Relaxed structures from a DFT study of the etch step *PtF2 + *F → PtF3(g) (the Pt is an adatom, and takes F from the terrace) on Pt(111) with 3.7 F per nm² on its terrace

They can include metastable forms and reference structures, such as a clean host or a free molecule. Learned potentials proposed many of the starting structures, and made any amorphous part.

A slab (F6Pt65), relaxed in r2SCAN+rVV10 with the first 32 atoms held:
71
Lattice="11.1024 0 0 -5.5512 9.615 0 0 0 22.5" pbc="T T F"
Pt 0 1.603 6
Pt 2.776 1.603 6
Pt 5.551 1.603 6
Pt 8.327 1.603 6
Pt -1.388 4.006 6
Pt 1.388 4.006 6
Pt 4.163 4.006 6
Pt 6.939 4.006 6
Pt -2.776 6.41 6
Pt 0 6.41 6
Pt 2.776 6.41 6
Pt 5.551 6.41 6
Pt -4.163 8.814 6
Pt -1.388 8.814 6
Pt 1.388 8.814 6
Pt 4.163 8.814 6
Pt 1.388 0.801 8.266
Pt 4.163 0.801 8.266
Pt 6.939 0.801 8.266
Pt 9.715 0.801 8.266
Pt 0 3.205 8.266
Pt 2.776 3.205 8.266
Pt 5.551 3.205 8.266
Pt 8.327 3.205 8.266
Pt -1.388 5.609 8.266
Pt 1.388 5.609 8.266
Pt 4.163 5.609 8.266
Pt 6.939 5.609 8.266
Pt -2.776 8.012 8.266
Pt 0 8.012 8.266
Pt 2.776 8.012 8.266
Pt 5.551 8.012 8.266
Pt 2.775 0.109 10.499
Pt 8.327 0.117 10.495
Pt -1.382 2.518 10.487
Pt 1.389 2.506 10.499
Pt 4.162 2.506 10.499
Pt 6.932 2.518 10.487
Pt -2.775 4.924 10.475
Pt 0.026 4.916 10.535
Pt 2.775 4.92 10.5
Pt 5.525 4.916 10.534
Pt -4.187 7.324 10.51
Pt -1.364 7.324 10.511
Pt -0.004 0.097 10.646
Pt 5.555 0.097 10.646
Pt 1.388 7.33 10.556
Pt 4.165 7.329 10.556
Pt -2.775 6.711 12.718
Pt -0.027 2.03 12.829
Pt 2.775 2 12.775
Pt 5.577 2.029 12.83
Pt 8.326 2.012 12.782
Pt -1.425 4.35 12.792
Pt 6.976 4.35 12.791
Pt 1.314 4.376 12.8
Pt 4.236 4.377 12.798
Pt -0.033 6.794 12.843
Pt 2.774 6.759 12.772
Pt 5.583 6.794 12.844
Pt -4.19 9.237 12.845
Pt -1.362 9.238 12.845
Pt 1.37 9.266 12.863
Pt 4.182 9.267 12.863
F -2.777 9.025 14.445
F 2.777 9.142 14.483
F -0.1 6.701 14.783
F 5.66 6.701 14.783
Pt 2.778 4.344 14.925
F 2.779 6.314 14.886
F 2.777 2.377 14.997

A slab (F6Pt65), relaxed in r2SCAN+rVV10 with the first 32 atoms held:
71
Lattice="11.1024 0 0 -5.5512 9.615 0 0 0 22.5" pbc="T T F"
Pt 0 1.603 6
Pt 2.776 1.603 6
Pt 5.551 1.603 6
Pt 8.327 1.603 6
Pt -1.388 4.006 6
Pt 1.388 4.006 6
Pt 4.163 4.006 6
Pt 6.939 4.006 6
Pt -2.776 6.41 6
Pt 0 6.41 6
Pt 2.776 6.41 6
Pt 5.551 6.41 6
Pt -4.163 8.814 6
Pt -1.388 8.814 6
Pt 1.388 8.814 6
Pt 4.163 8.814 6
Pt 1.388 0.801 8.266
Pt 4.163 0.801 8.266
Pt 6.939 0.801 8.266
Pt 9.715 0.801 8.266
Pt 0 3.205 8.266
Pt 2.776 3.205 8.266
Pt 5.551 3.205 8.266
Pt 8.327 3.205 8.266
Pt -1.388 5.609 8.266
Pt 1.388 5.609 8.266
Pt 4.163 5.609 8.266
Pt 6.939 5.609 8.266
Pt -2.776 8.012 8.266
Pt 0 8.012 8.266
Pt 2.776 8.012 8.266
Pt 5.551 8.012 8.266
Pt -1.388 2.403 10.472
Pt 1.375 2.399 10.49
Pt 6.922 2.403 10.516
Pt -0.011 4.826 10.523
Pt 2.758 4.795 10.497
Pt 5.54 4.789 10.53
Pt 8.306 4.793 10.508
Pt -1.396 7.193 10.509
Pt 4.134 7.2 10.491
Pt 6.902 7.199 10.539
Pt -2.812 9.606 10.501
Pt -0.02 9.611 10.468
Pt 2.77 9.606 10.498
Pt 4.163 2.398 10.579
Pt 1.367 7.219 10.603
Pt 5.539 9.597 10.554
Pt 8.346 1.633 12.715
Pt -1.479 8.786 12.734
Pt -0.046 1.623 12.799
Pt 2.66 1.574 12.81
Pt 5.418 1.56 12.777
Pt 4.066 3.926 12.808
Pt -1.414 3.978 12.78
Pt 1.322 3.955 12.788
Pt 6.899 3.98 12.809
Pt -2.809 6.381 12.763
Pt 2.688 6.388 12.776
Pt 5.542 6.425 12.758
Pt 1.284 8.738 12.766
Pt 4.1 8.855 12.782
Pt -0.089 6.341 12.884
Pt -4.202 8.813 12.855
F 6.428 0.479 14.383
F 6.955 3.952 14.749
F -0.097 6.401 14.823
F -4.108 8.748 14.794
F 4.076 4.42 14.945
Pt 4.1 6.385 14.91
F 4.066 8.354 14.927

A slab (F6Pt65), relaxed in r2SCAN+rVV10 with the first 32 atoms held:
71
Lattice="11.1024 0 0 -5.5512 9.615 0 0 0 22.5" pbc="T T F"
Pt 0 1.603 6
Pt 2.776 1.603 6
Pt 5.551 1.603 6
Pt 8.327 1.603 6
Pt -1.388 4.006 6
Pt 1.388 4.006 6
Pt 4.163 4.006 6
Pt 6.939 4.006 6
Pt -2.776 6.41 6
Pt 0 6.41 6
Pt 2.776 6.41 6
Pt 5.551 6.41 6
Pt -4.163 8.814 6
Pt -1.388 8.814 6
Pt 1.388 8.814 6
Pt 4.163 8.814 6
Pt 1.388 0.801 8.266
Pt 4.163 0.801 8.266
Pt 6.939 0.801 8.266
Pt 9.715 0.801 8.266
Pt 0 3.205 8.266
Pt 2.776 3.205 8.266
Pt 5.551 3.205 8.266
Pt 8.327 3.205 8.266
Pt -1.388 5.609 8.266
Pt 1.388 5.609 8.266
Pt 4.163 5.609 8.266
Pt 6.939 5.609 8.266
Pt -2.776 8.012 8.266
Pt 0 8.012 8.266
Pt 2.776 8.012 8.266
Pt 5.551 8.012 8.266
Pt 2.754 0.033 10.503
Pt 5.574 0.034 10.5
Pt 8.325 0.005 10.546
Pt -1.385 2.414 10.475
Pt 1.385 2.427 10.497
Pt 6.944 2.437 10.521
Pt 4.162 2.452 10.509
Pt -2.779 4.83 10.51
Pt -0.002 4.835 10.48
Pt 2.778 4.84 10.496
Pt 5.563 4.83 10.529
Pt -1.387 7.25 10.478
Pt 4.162 7.237 10.493
Pt -0.001 0.007 10.553
Pt -4.149 7.223 10.6
Pt 1.37 7.22 10.601
Pt -1.362 4.031 12.72
Pt -1.389 8.977 12.727
Pt 0.011 1.729 12.803
Pt 2.771 1.717 12.797
Pt 5.543 1.702 12.786
Pt 8.342 1.71 12.784
Pt 4.143 4.041 12.786
Pt 1.373 4.087 12.764
Pt 6.963 4.095 12.815
Pt 0.018 6.545 12.78
Pt 2.738 6.518 12.785
Pt 5.568 6.533 12.778
Pt -2.79 6.57 12.773
Pt 4.176 8.967 12.816
Pt -4.149 8.982 12.872
Pt 1.378 8.969 12.867
F -1.395 6.32 14.396
F 7.019 4.132 14.755
F -4.059 8.915 14.808
F 1.292 8.909 14.804
Pt 4.15 6.478 14.924
F 4.175 8.447 14.935
F 4.092 4.515 14.959

A slab (F3Pt64), relaxed in r2SCAN+rVV10 with the first 32 atoms held:
67
Lattice="11.1024 0 0 -5.5512 9.615 0 0 0 22.5" pbc="T T F"
Pt 0 1.603 6
Pt 2.776 1.603 6
Pt 5.551 1.603 6
Pt 8.327 1.603 6
Pt -1.388 4.006 6
Pt 1.388 4.006 6
Pt 4.163 4.006 6
Pt 6.939 4.006 6
Pt -2.776 6.41 6
Pt 0 6.41 6
Pt 2.776 6.41 6
Pt 5.551 6.41 6
Pt -4.163 8.814 6
Pt -1.388 8.814 6
Pt 1.388 8.814 6
Pt 4.163 8.814 6
Pt 1.388 0.801 8.266
Pt 4.163 0.801 8.266
Pt 6.939 0.801 8.266
Pt 9.715 0.801 8.266
Pt 0 3.205 8.266
Pt 2.776 3.205 8.266
Pt 5.551 3.205 8.266
Pt 8.327 3.205 8.266
Pt -1.388 5.609 8.266
Pt 1.388 5.609 8.266
Pt 4.163 5.609 8.266
Pt 6.939 5.609 8.266
Pt -2.776 8.012 8.266
Pt 0 8.012 8.266
Pt 2.776 8.012 8.266
Pt 5.551 8.012 8.266
Pt 0.008 0.003 10.527
Pt 2.755 0.026 10.519
Pt 5.569 0.027 10.517
Pt 8.315 0.002 10.529
Pt -1.388 2.406 10.477
Pt 1.384 2.423 10.503
Pt 4.163 2.427 10.493
Pt 6.942 2.423 10.503
Pt -2.777 4.826 10.497
Pt 0.001 4.826 10.496
Pt 2.776 4.829 10.499
Pt 5.55 4.829 10.499
Pt -1.388 7.234 10.493
Pt 4.163 7.229 10.499
Pt -4.138 7.226 10.584
Pt 1.362 7.225 10.584
Pt -1.388 3.98 12.723
Pt -1.388 8.934 12.721
Pt -0.002 1.664 12.783
Pt 2.787 1.703 12.787
Pt 5.54 1.703 12.786
Pt 8.329 1.665 12.784
Pt 1.391 4.06 12.776
Pt 4.163 4.06 12.803
Pt 6.936 4.06 12.776
Pt 2.816 6.438 12.795
Pt 5.51 6.439 12.794
Pt -2.83 6.512 12.775
Pt 0.055 6.511 12.775
Pt 4.163 8.869 12.778
Pt -4.188 8.913 12.87
Pt 1.413 8.913 12.87
F -1.389 6.214 14.372
F -4.15 8.903 14.81
F 1.331 8.909 14.809

A slab (F6Pt65), relaxed in r2SCAN+rVV10 with the first 32 atoms held:
71
Lattice="11.1024 0 0 -5.5512 9.615 0 0 0 22.5" pbc="T T F"
Pt 0 1.603 6
Pt 2.776 1.603 6
Pt 5.551 1.603 6
Pt 8.327 1.603 6
Pt -1.388 4.006 6
Pt 1.388 4.006 6
Pt 4.163 4.006 6
Pt 6.939 4.006 6
Pt -2.776 6.41 6
Pt 0 6.41 6
Pt 2.776 6.41 6
Pt 5.551 6.41 6
Pt -4.163 8.814 6
Pt -1.388 8.814 6
Pt 1.388 8.814 6
Pt 4.163 8.814 6
Pt 1.388 0.801 8.266
Pt 4.163 0.801 8.266
Pt 6.939 0.801 8.266
Pt 9.715 0.801 8.266
Pt 0 3.205 8.266
Pt 2.776 3.205 8.266
Pt 5.551 3.205 8.266
Pt 8.327 3.205 8.266
Pt -1.388 5.609 8.266
Pt 1.388 5.609 8.266
Pt 4.163 5.609 8.266
Pt 6.939 5.609 8.266
Pt -2.776 8.012 8.266
Pt 0 8.012 8.266
Pt 2.776 8.012 8.266
Pt 5.551 8.012 8.266
Pt 0.005 0.138 10.493
Pt 5.55 0.125 10.497
Pt 1.396 2.534 10.501
Pt 4.158 2.523 10.484
Pt 6.946 2.538 10.496
Pt -1.395 2.556 10.51
Pt 2.755 4.939 10.531
Pt 5.555 4.938 10.475
Pt -2.769 4.954 10.507
Pt 0.009 4.95 10.495
Pt -1.389 7.359 10.513
Pt 4.163 7.351 10.487
Pt 2.769 0.114 10.649
Pt 8.321 0.139 10.632
Pt -4.165 7.334 10.595
Pt 1.419 7.353 10.586
Pt 4.215 4.343 12.749
Pt 5.57 2.034 12.782
Pt 0.016 2.062 12.77
Pt 2.8 2.07 12.848
Pt -1.401 4.373 12.795
Pt 1.484 4.43 12.828
Pt 6.932 4.397 12.793
Pt -0.006 6.737 12.77
Pt 5.553 6.788 12.769
Pt -2.831 6.854 12.845
Pt 2.739 6.904 12.818
Pt 4.141 9.324 12.822
Pt 8.328 2.085 12.861
Pt -4.136 9.329 12.877
Pt -1.41 9.285 12.854
Pt 1.405 9.326 12.866
F 4.108 6.669 14.425
F -0.024 9.117 14.485
F 5.576 9.182 14.47
F 0.968 4.525 14.971
Pt -0.713 5.568 14.952
F -2.393 6.612 14.955
F -0.613 5.722 16.841

A slab (F6Pt65), relaxed in r2SCAN+rVV10 with the first 32 atoms held:
71
Lattice="11.1024 0 0 -5.5512 9.615 0 0 0 22.5" pbc="T T F"
Pt 0 1.603 6
Pt 2.776 1.603 6
Pt 5.551 1.603 6
Pt 8.327 1.603 6
Pt -1.388 4.006 6
Pt 1.388 4.006 6
Pt 4.163 4.006 6
Pt 6.939 4.006 6
Pt -2.776 6.41 6
Pt 0 6.41 6
Pt 2.776 6.41 6
Pt 5.551 6.41 6
Pt -4.163 8.814 6
Pt -1.388 8.814 6
Pt 1.388 8.814 6
Pt 4.163 8.814 6
Pt 1.388 0.801 8.266
Pt 4.163 0.801 8.266
Pt 6.939 0.801 8.266
Pt 9.715 0.801 8.266
Pt 0 3.205 8.266
Pt 2.776 3.205 8.266
Pt 5.551 3.205 8.266
Pt 8.327 3.205 8.266
Pt -1.388 5.609 8.266
Pt 1.388 5.609 8.266
Pt 4.163 5.609 8.266
Pt 6.939 5.609 8.266
Pt -2.776 8.012 8.266
Pt 0 8.012 8.266
Pt 2.776 8.012 8.266
Pt 5.551 8.012 8.266
Pt 5.558 0.147 10.502
Pt -0.002 0.165 10.502
Pt 6.952 2.545 10.486
Pt -1.394 2.557 10.495
Pt 1.396 2.574 10.508
Pt 4.16 2.555 10.501
Pt -2.775 4.967 10.487
Pt 0.004 4.968 10.497
Pt 2.783 4.982 10.508
Pt 5.528 4.952 10.515
Pt -4.158 7.373 10.487
Pt 1.386 7.378 10.52
Pt 2.79 0.151 10.628
Pt -1.401 7.361 10.603
Pt 4.186 7.367 10.577
Pt 8.334 0.128 10.657
Pt -0.001 2.113 12.788
Pt 2.789 2.127 12.842
Pt 5.57 2.1 12.777
Pt -1.401 4.442 12.791
Pt 1.396 4.424 12.791
Pt 6.977 4.408 12.754
Pt 4.243 4.481 12.827
Pt -0.03 6.834 12.816
Pt -2.743 6.906 12.816
Pt 2.781 6.861 12.83
Pt 5.544 6.891 12.776
Pt -4.134 9.371 12.826
Pt 8.343 2.111 12.852
Pt 1.42 9.339 12.873
Pt -1.401 9.381 12.871
Pt 4.139 9.355 12.887
F 6.977 6.731 14.43
F 0.011 9.281 14.492
F 5.527 9.275 14.486
F 0.345 6.557 14.948
F 3.784 4.607 14.984
Pt 2.068 5.593 14.963
F 2.12 5.677 16.857

A slab (F6Pt65), relaxed in r2SCAN+rVV10 with the first 32 atoms held:
71
Lattice="11.1024 0 0 -5.5512 9.615 0 0 0 22.5" pbc="T T F"
Pt 0 1.603 6
Pt 2.776 1.603 6
Pt 5.551 1.603 6
Pt 8.327 1.603 6
Pt -1.388 4.006 6
Pt 1.388 4.006 6
Pt 4.163 4.006 6
Pt 6.939 4.006 6
Pt -2.776 6.41 6
Pt 0 6.41 6
Pt 2.776 6.41 6
Pt 5.551 6.41 6
Pt -4.163 8.814 6
Pt -1.388 8.814 6
Pt 1.388 8.814 6
Pt 4.163 8.814 6
Pt 1.388 0.801 8.266
Pt 4.163 0.801 8.266
Pt 6.939 0.801 8.266
Pt 9.715 0.801 8.266
Pt 0 3.205 8.266
Pt 2.776 3.205 8.266
Pt 5.551 3.205 8.266
Pt 8.327 3.205 8.266
Pt -1.388 5.609 8.266
Pt 1.388 5.609 8.266
Pt 4.163 5.609 8.266
Pt 6.939 5.609 8.266
Pt -2.776 8.012 8.266
Pt 0 8.012 8.266
Pt 2.776 8.012 8.266
Pt 5.551 8.012 8.266
Pt 7.016 2.343 10.532
Pt -1.312 2.365 10.502
Pt 1.458 2.366 10.495
Pt 4.25 2.356 10.532
Pt 5.597 4.747 10.516
Pt -2.701 4.763 10.481
Pt 2.839 4.762 10.496
Pt -4.088 7.165 10.485
Pt -1.31 7.164 10.487
Pt 1.465 7.17 10.49
Pt 4.251 7.18 10.491
Pt -5.475 9.591 10.531
Pt -2.699 9.589 10.505
Pt 0.09 9.574 10.522
Pt 0.061 4.778 10.647
Pt 2.849 9.578 10.639
Pt 7.149 3.935 12.732
Pt -1.228 8.682 12.73
Pt 0.247 1.365 12.811
Pt 2.977 1.438 12.795
Pt 8.604 1.407 12.835
Pt 5.79 1.456 12.813
Pt -1.135 3.883 12.828
Pt 1.627 3.866 12.806
Pt 4.438 3.93 12.817
Pt 0.25 6.249 12.837
Pt -2.555 6.284 12.783
Pt 3.047 6.282 12.757
Pt 5.8 6.291 12.811
Pt -3.929 8.622 12.81
Pt 1.691 8.664 12.829
Pt 4.454 8.61 12.855
F 9.078 2.759 14.432
F 0.77 7.562 14.451
F 5.762 1.404 14.749
F 4.026 3.73 14.949
F 0.632 1.704 14.955
Pt 2.342 2.7 14.951
F 2.388 2.589 16.842
